Relaxed crystal structures

Cr3NiGe4 (R3), relaxed in r2SCAN:
{"group": "R3", "cell": {"a": 6.826, "c": 8.296}, "sites": [["Ni", "3a", 0, 0, 0.136], ["Cr", "9b", 0.074, 0.6489, 0.2905], ["Ge", "3a", 0, 0, 0.8484], ["Ge", "9b", 0.2735, 0.0445, 0.3902]]}

CaYFe3NiSi4 (Pmm2), no spin, relaxed in r2SCAN:
{"group": "Pmm2", "cell": {"a": 3.922, "b": 3.906, "c": 9.723}, "sites": [["Ca", "1a", 0, 0, 0], ["Y", "1d", 0.5, 0.5, 0.5083], ["Ni", "1b", 0, 0.5, 0.2556], ["Fe", "1c", 0.5, 0, 0.2558], ["Fe", "1b", 0, 0.5, 0.7496], ["Fe", "1c", 0.5, 0, 0.748], ["Si", "1a", 0, 0, 0.3754], ["Si", "1a", 0, 0, 0.6377], ["Si", "1d", 0.5, 0.5, 0.1352], ["Si", "1d", 0.5, 0.5, 0.8613]]}

Mn2NiAl3 (P-3m1), relaxed in r2SCAN:
{"group": "P-3m1", "cell": {"a": 4.168, "c": 5.225}, "sites": [["Ni", "1a", 0, 0, 0], ["Al", "1b", 0, 0, 0.5], ["Mn", "2d", "1/3", "2/3", 0.3457], ["Al", "2d", "1/3", "2/3", 0.8468]]}

CrFe3NiAl5 (P4mm), relaxed in r2SCAN:
{"group": "P4mm", "cell": {"a": 2.927, "c": 14.527}, "sites": [["Ni", "1a", 0, 0, 0], ["Fe", "1a", 0, 0, 0.1942], ["Cr", "1a", 0, 0, 0.4043], ["Fe", "1a", 0, 0, 0.6156], ["Fe", "1a", 0, 0, 0.8068], ["Al", "1b", 0.5, 0.5, 0.0995], ["Al", "1b", 0.5, 0.5, 0.2844], ["Al", "1b", 0.5, 0.5, 0.5232], ["Al", "1b", 0.5, 0.5, 0.7117], ["Al", "1b", 0.5, 0.5, 0.9031]]}

Mn2FeNiB4 (Pmma), relaxed in r2SCAN:
{"group": "Pmma", "cell": {"a": 2.936, "b": 2.976, "c": 15.14}, "sites": [["Ni", "2e", 0.25, 0, 0.0705], ["Fe", "2e", 0.25, 0, 0.5737], ["Mn", "2f", 0.25, 0.5, 0.3225], ["Mn", "2f", 0.25, 0.5, 0.8255], ["B", "2e", 0.25, 0, 0.2125], ["B", "2e", 0.25, 0, 0.7192], ["B", "2f", 0.25, 0.5, 0.4667], ["B", "2f", 0.25, 0.5, 0.9673]]}

CrFe2NiB4 (Pmma), relaxed in r2SCAN:
{"group": "Pmma", "cell": {"a": 2.941, "b": 2.913, "c": 15.06}, "sites": [["Ni", "2e", 0.25, 0, 0.0694], ["Cr", "2e", 0.25, 0, 0.5748], ["Fe", "2f", 0.25, 0.5, 0.3178], ["Fe", "2f", 0.25, 0.5, 0.8272], ["B", "2e", 0.25, 0, 0.2095], ["B", "2e", 0.25, 0, 0.7222], ["B", "2f", 0.25, 0.5, 0.4662], ["B", "2f", 0.25, 0.5, 0.9647]]}

Mn3CoNiB5 (Cmcm), relaxed in r2SCAN:
{"group": "Cmcm", "cell": {"a": 2.984, "b": 37.369, "c": 2.951}, "sites": [["Co", "4c", 0, 0.0272, 0.25], ["Mn", "4c", 0, 0.4301, 0.25], ["Mn", "4c", 0, 0.6281, 0.25], ["Ni", "4c", 0, 0.8297, 0.25], ["Mn", "4c", 0, 0.2284, 0.25], ["B", "4c", 0, 0.0842, 0.25], ["B", "4c", 0, 0.2873, 0.25], ["B", "4c", 0, 0.487, 0.25], ["B", "4c", 0, 0.6856, 0.25], ["B", "4c", 0, 0.8871, 0.25]]}

Ti2Mn4NiAl3 (R-3m), relaxed in PBEsol:
{"group": "R-3m", "cell": {"a": 4.101, "c": 25.607}, "sites": [["Ni", "3a", 0, 0, 0], ["Ti", "6c", 0, 0, 0.1014], ["Mn", "6c", 0, 0, 0.2019], ["Al", "6c", 0, 0, 0.2998], ["Mn", "6c", 0, 0, 0.4006], ["Al", "3b", 0, 0, 0.5]]}

V6NiSn (Pm-3), relaxed in r2SCAN:
{"group": "Pm-3", "cell": {"a": 4.803}, "sites": [["Ni", "1a", 0, 0, 0], ["Sn", "1b", 0.5, 0.5, 0.5], ["V", "6f", 0.2339, 0, 0.5]]}
